Relaxed point defects in La2ZnO4 (I4/mmm)

Each is one defect in a periodic cell, named by the atoms that it adds and removes. Nearby atoms may have rearranged, and its site needn't be the most stable one. Unless it was free, the lattice is the bulk crystal's, which may come from another functional.

One O vacancy (La18O35Zn9, charge +2), loosely relaxed in r2SCAN:
62
Lattice="-6.0901 -6.0901 -6.219 -6.0901 6.0901 -6.219 6.0901 -6.0901 -6.219" pbc="T T T"
O -6.09 -4.06 -15.615
O -4.054 -6.1 -15.534
La -2.056 -6.08 -14.284
La -10.127 -2.038 -14.281
La -6.091 -1.988 -14.324
La -2.057 -2.042 -14.286
O -1.768 -8.372 -12.441
O -3.977 -6.274 -12.438
Zn -8.066 -4.059 -12.441
O -6.09 -4.062 -12.439
Zn -4.118 -4.06 -12.44
O -2.209 -4.07 -12.439
O -0.01 -2.182 -12.439
O -8.203 -1.851 -12.438
O -3.976 -1.865 -12.439
Zn -0.014 -0.199 -12.438
La -2.057 -6.083 -10.595
La -10.127 -2.038 -10.596
La -6.089 -1.99 -10.556
La -2.056 -2.043 -10.596
O -0.002 -6.093 -9.354
O -2.039 -8.11 -9.316
O 2.035 -8.11 -9.321
O -4.055 -6.1 -9.343
O -6.088 -4.058 -9.262
O -2.023 -4.062 -9.342
O 2.021 -4.055 -9.343
O -8.127 -2.019 -9.343
O -4.053 -2.021 -9.338
O -0.002 -2.031 -9.349
O -6.091 -0.003 -9.308
O -2.037 -0.013 -9.317
O -8.114 2.029 -9.318
O -4.068 2.034 -9.316
La -4.019 -4.066 -8.114
La 0.003 -4.066 -8.085
La 4.018 -4.062 -8.123
La -4.036 0.018 -8.069
La -0.001 -0.04 -8.107
Zn -1.987 -6.026 -6.22
O 0.011 -6.02 -6.22
Zn 2.003 -6.029 -6.22
O 4.286 -5.851 -6.219
O -4.318 -5.843 -6.218
O -2.091 -4.068 -6.22
O 2.092 -4.052 -6.219
O -4.283 -2.265 -6.22
Zn -2.005 -2.089 -6.22
O -0.014 -2.1 -6.22
Zn 1.984 -2.096 -6.219
Zn -6.075 -1.831 -6.22
O -2.115 -0.161 -6.221
O -6.085 0.153 -6.22
Zn -6.089 2.03 -6.222
O -3.886 2.04 -6.221
La 0.001 -4.061 -4.352
La -4.033 0.02 -4.371
La -4.02 -4.064 -4.322
La 4.018 -4.059 -4.319
La -0.004 -0.041 -4.331
O 0 -2.029 -3.089
O -2.037 -0.012 -3.122

One La vacancy (La17O36Zn9, charge -3), loosely relaxed in r2SCAN:
62
Lattice="-6.0901 -6.0901 -6.219 -6.0901 6.0901 -6.219 6.0901 -6.0901 -6.219" pbc="T T T"
O -3.881 -6.088 -15.732
O -6.09 -3.893 -15.689
La -2.102 -6.082 -14.31
La -6.098 -2.106 -14.298
La -10.134 -2.023 -14.277
La -2.037 -2.024 -14.281
O -0.027 -10.213 -12.455
Zn -4.092 -8.065 -12.456
O -2.026 -8.145 -12.516
Zn -0.026 -8.122 -12.45
Zn -4.11 -4.101 -12.451
O -2.002 -4 -12.517
O -8.113 -2.049 -12.518
O -4.105 -2.048 -12.518
Zn -8.105 0.007 -12.42
Zn -4.085 -0.012 -12.43
O -3.902 -6.068 -12.298
O -0.02 -6.074 -12.218
O -6.107 -3.993 -12.223
O -6.114 0.009 -12.216
La -6.085 -6.087 -10.659
La -2.024 -6.083 -10.569
La -6.095 -2.044 -10.554
La -1.989 -2.003 -10.582
O 0.003 -2.204 -9.465
O -2.203 -0.003 -9.502
O -2.057 -8.101 -9.361
O 2.053 -4.086 -9.357
O -4.068 -2.063 -9.357
O -8.107 2.061 -9.356
O 2.06 -8.1 -9.347
O -4.086 -6.094 -9.329
O -6.088 -4.08 -9.276
O -2.051 -4.082 -9.343
O -8.111 -2.062 -9.337
O -4.07 2.065 -9.344
O 0.005 -6.093 -9.156
O -6.089 -0.001 -9.166
La -4.054 -4.063 -8.064
La 4.052 -4.077 -8.068
La 0.005 -3.993 -8.069
La -3.988 -0.005 -8.091
O -4.016 -6.065 -6.289
O 4.035 -6.132 -6.291
O 2.038 -4.077 -6.303
O -2.02 -4.002 -6.294
O -4.131 -2.056 -6.304
O -4.059 2.03 -6.3
Zn -1.969 -1.987 -6.241
Zn -6.079 2.035 -6.222
Zn -1.985 1.961 -6.242
O -6.047 4.102 -6.228
O -2.171 -0.04 -6.082
O 0.042 -2.11 -6.004
La -4.103 -4.079 -4.369
La 4.098 -4.097 -4.365
La -4.071 -0.01 -4.363
La -4.091 4.083 -4.365
La 0.009 -4.051 -4.342
O -0.001 -2.01 -3.055
O -2.007 0 -3.122
Zn 0.003 -0.008 -0.036

One interstitial O atom (La18O37Zn9, charge -2), relaxed in r2SCAN:
64
Lattice="-6.0901 -6.0901 -6.219 -6.0901 6.0901 -6.219 6.0901 -6.0901 -6.219" pbc="T T T"
O -4.059 -6.104 -15.514
O -6.105 -4.061 -15.535
La -1.994 -6.126 -14.307
La -6.124 -1.999 -14.308
La -1.995 -1.996 -14.307
O -2.011 -8.146 -12.526
O -4.061 -6.189 -12.514
O -6.175 -4.061 -12.534
Zn -4.057 -4.061 -12.473
O -1.938 -4.07 -12.53
O -8.142 -2.019 -12.527
O -4.052 -1.941 -12.52
Zn 0.003 -8.121 -12.402
Zn -8.119 -0.005 -12.402
Zn -0.001 -0.001 -12.402
O 0.01 -10.151 -12.327
O -10.151 -0.003 -12.3
La -2.023 -10.151 -10.593
La -5.954 -5.959 -10.567
La -2.164 -5.961 -10.566
O -4.059 -4.064 -10.605
La -5.956 -2.162 -10.57
La -2.161 -2.162 -10.57
La -10.151 -2.022 -10.588
O -2.046 -8.1 -9.408
O -0.022 -6.077 -9.41
O -8.097 -2.044 -9.412
O -0.021 -2.046 -9.409
O -6.074 -0.023 -9.409
O -2.045 -0.024 -9.411
O 2.03 -8.108 -9.302
O 2.031 -4.062 -9.269
O -8.104 2.03 -9.312
O -4.059 2.028 -9.273
O -4.059 -6.184 -9.106
O -6.185 -4.06 -9.121
O -1.935 -4.06 -9.12
O -4.06 -1.939 -9.111
La -4.059 -4.062 -8.064
La -0.034 -0.034 -8.09
La 0.031 -4.062 -8.025
La 4.03 -4.061 -8.026
La -4.059 0.035 -8.026
La -4.061 4.023 -8.025
O -0.009 -6.073 -6.306
Zn 2.031 -6.074 -6.251
O 4.072 -6.058 -6.306
O -0.024 -2.05 -6.305
O -6.058 -0.02 -6.309
O -2.059 -0.007 -6.31
O -6.075 4.077 -6.309
Zn -2.03 -2.03 -6.183
Zn 2.029 -2.049 -6.249
Zn -6.074 2.029 -6.248
Zn -2.044 2.03 -6.25
O -2.031 -4.07 -6.107
O 2.025 -4.055 -6.115
O -4.052 -2.04 -6.086
O -4.065 2.036 -6.112
La -4.058 -4.065 -4.359
La -0.006 -4.063 -4.374
La -4.059 -0.008 -4.371
O 0.018 -2.011 -3.191
O -2.007 0.011 -3.193

One interstitial La atom (La19O36Zn9, charge +3), loosely relaxed in r2SCAN:
64
Lattice="-6.0901 -6.0901 -6.219 -6.0901 6.0901 -6.219 6.0901 -6.0901 -6.219" pbc="T T T"
O -4.038 -6.061 -15.764
O -5.839 -4.064 -15.261
Zn -4.035 -4.051 -14.291
La -10.128 -1.973 -14.309
La -1.981 -6.159 -14.129
La -6.104 -1.971 -14.13
La -1.973 -1.969 -14.133
O -4.039 -5.659 -12.954
O -4.04 -2.424 -12.933
O -0.135 -10.151 -12.269
O -2.14 -8.016 -12.29
O -8.205 -1.876 -12.325
O -5.955 -0.113 -12.291
O -2.125 -0.109 -12.291
Zn -4.041 0.03 -12.287
O -6.357 -4.062 -12.225
O -1.721 -4.063 -12.225
La -4.038 -4.056 -11.379
La -1.98 -10.16 -10.469
La -1.759 -6.193 -10.514
La -10.133 -2.014 -10.545
La -6.321 -1.936 -10.514
La -1.76 -1.936 -10.517
O -4.036 -6.114 -9.722
O -4.039 -2.01 -9.724
O 2.052 -8.16 -9.533
O -6.049 -4.062 -9.293
O -2.023 -4.064 -9.298
O 2.047 -4.066 -9.346
O -4.033 2.027 -9.334
O -1.964 -8.164 -9.222
O 0.064 -6.084 -9.155
O 0.063 -2.051 -9.153
O -8.146 -2.047 -9.154
O -6.118 0.028 -9.214
O -1.961 0.032 -9.219
O -8.324 2.025 -9.044
La -4.035 -4.062 -8.115
La -4.039 -0.066 -8.088
La 0.099 -4.07 -7.966
La 3.999 -4.065 -7.966
La -0.006 -0.067 -7.912
O -4.038 -5.897 -6.529
O -4.036 -2.23 -6.528
O -4.041 2.017 -6.325
Zn -6.048 -6.028 -6.212
Zn -2.03 -6.037 -6.197
O 2.049 -4.073 -6.217
Zn -6.046 -2.102 -6.211
Zn -2.03 -2.1 -6.194
Zn -5.947 2.028 -6.18
Zn -2.134 2.024 -6.179
Zn 2.05 -2.089 -6.061
O 0.148 -1.927 -6.073
O -5.974 -0.176 -6.105
O -2.105 -0.173 -6.101
O -5.967 4.221 -6.111
O -1.854 -4.066 -6.045
La -4.041 -4.066 -4.584
La -0.228 -0.101 -4.292
La -4.039 -0.029 -4.321
La -0.001 -4.072 -4.247
O -0.021 -2.072 -3.002
O -2.054 0.008 -2.935

One interstitial Zn atom (La18O36Zn10, charge +2), loosely relaxed in r2SCAN:
64
Lattice="-6.0901 -6.0901 -6.219 -6.0901 6.0901 -6.219 6.0901 -6.0901 -6.219" pbc="T T T"
O -4.025 -6.125 -15.653
O -6.068 -4.074 -15.394
La -2.007 -10.169 -14.293
La -2.053 -6.163 -14.269
La -10.122 -2.021 -14.344
La -6.063 -1.969 -14.273
La -2.037 -1.975 -14.262
O -4.146 -6.226 -12.674
Zn -4.258 -4.087 -12.714
O -4.135 -1.87 -12.642
O -0.067 -5.923 -12.47
Zn -8.061 -4.069 -12.548
O -1.941 -8.087 -12.4
O -6.143 -4.059 -12.404
O -8.077 -1.933 -12.413
O -1.864 -0.073 -12.403
O 0.055 -10.141 -12.313
O -2.522 -4.059 -11.976
La -1.842 -1.943 -10.656
La -1.977 -10.164 -10.587
La -1.852 -6.202 -10.641
La -10.081 -2.063 -10.639
La -6.146 -2.019 -10.628
Zn -3.674 -4.068 -10.326
O -4.002 -5.892 -9.56
O -3.999 -2.248 -9.562
O 2.067 -8.111 -9.401
O 0.071 -6.118 -9.369
O 2.065 -4.079 -9.404
O 0.067 -2.038 -9.365
O -4.059 2.022 -9.392
O -2.028 -8.132 -9.321
O -6.033 -4.068 -9.293
O -8.112 -2.06 -9.311
O -6.051 -0.073 -9.322
O -2.03 -0.016 -9.333
O -2.013 -4.078 -9.152
O -8.088 2.019 -9.111
La 0.06 -4.078 -8.083
La 0.028 -0.092 -8.069
La -4.024 -0.043 -8.132
La -4.123 -4.047 -7.717
O -4.142 -6.184 -6.383
O -4.17 -1.929 -6.385
O -3.864 1.98 -6.389
O 2.226 -4.102 -6.274
Zn -5.89 2.001 -6.297
Zn -6.052 -6.09 -6.23
Zn -2.024 -6.053 -6.203
Zn 2.015 -6.043 -6.237
O -0.041 -5.905 -6.213
O 0.026 -2.247 -6.209
Zn -1.984 -2.088 -6.201
Zn 2.036 -2.094 -6.245
Zn -6.096 -2.021 -6.248
O -1.945 -0.148 -6.202
O -6.111 3.836 -6.246
O -2.227 -4.044 -6.02
La -3.985 -0.012 -4.42
La -0.046 -0.032 -4.406
La -0.024 -4.066 -4.318
La -4.057 -4.061 -4.237
O 0.041 -1.973 -3.097
O -2.02 0.006 -3.099

La in place of one Zn atom (La19O36Zn8, charge +1), loosely relaxed in r2SCAN:
63
Lattice="-6.0901 -6.0901 -6.219 -6.0901 6.0901 -6.219 6.0901 -6.0901 -6.219" pbc="T T T"
O -6.088 -4.078 -15.769
O -4.065 -6.094 -15.741
La -6.087 -6.089 -14.347
La -2.024 -6.09 -14.291
La -6.089 -2.026 -14.294
La -1.953 -1.959 -14.254
O -4.084 -6.093 -12.588
O -6.087 -4.069 -12.64
Zn -8.104 -4.07 -12.49
Zn -4.073 -4.069 -12.49
O -2.055 -8.086 -12.283
O -2.061 -4.096 -12.284
O -8.08 -2.054 -12.275
O -4.099 -2.049 -12.275
La 0 -0.004 -11.626
La -6.087 -6.09 -10.679
La -2.05 -6.093 -10.595
La -6.088 -2.044 -10.602
La -9.973 -2.203 -10.525
La -2.204 -2.199 -10.524
O 0.003 -2.015 -9.551
O 0.002 -6.095 -9.469
O -6.09 -0.005 -9.455
O -2.021 -0.002 -9.518
O -4.087 -6.094 -9.414
O -6.088 -4.088 -9.434
O -2.058 -8.088 -9.194
O 2.064 -8.087 -9.194
O -2.058 -4.097 -9.195
O 2.063 -4.097 -9.192
O -8.079 -2.061 -9.189
O -4.098 -2.061 -9.189
O -8.079 2.059 -9.193
O -4.097 2.055 -9.193
La 0.001 -4.07 -8.079
La -4.065 0 -8.072
La -4.129 -4.134 -8.04
La 4.136 -4.136 -8.038
La -4.131 4.124 -8.042
O -3.964 -6.095 -6.363
O -0.003 -6.089 -6.441
O 3.967 -6.092 -6.361
O -6.087 -3.965 -6.375
O 0.004 -2.029 -6.423
O -6.092 0.001 -6.433
O -1.999 -0.003 -6.368
O -6.087 3.959 -6.376
Zn -2.015 -2.023 -6.271
Zn 2.019 -2.023 -6.269
Zn -1.991 -6.091 -6.228
Zn 1.99 -6.091 -6.226
Zn -6.089 -1.991 -6.224
Zn -6.089 1.99 -6.224
O -1.993 -4.037 -6.056
O 1.996 -4.042 -6.058
O -4.033 -1.992 -6.063
O -4.028 1.99 -6.066
La 0.005 -4.055 -4.381
La -4.04 0.001 -4.379
La -3.886 -3.895 -4.306
La 3.888 -3.895 -4.304
O 0 -2.007 -3.219
O -2.001 -0.003 -3.199
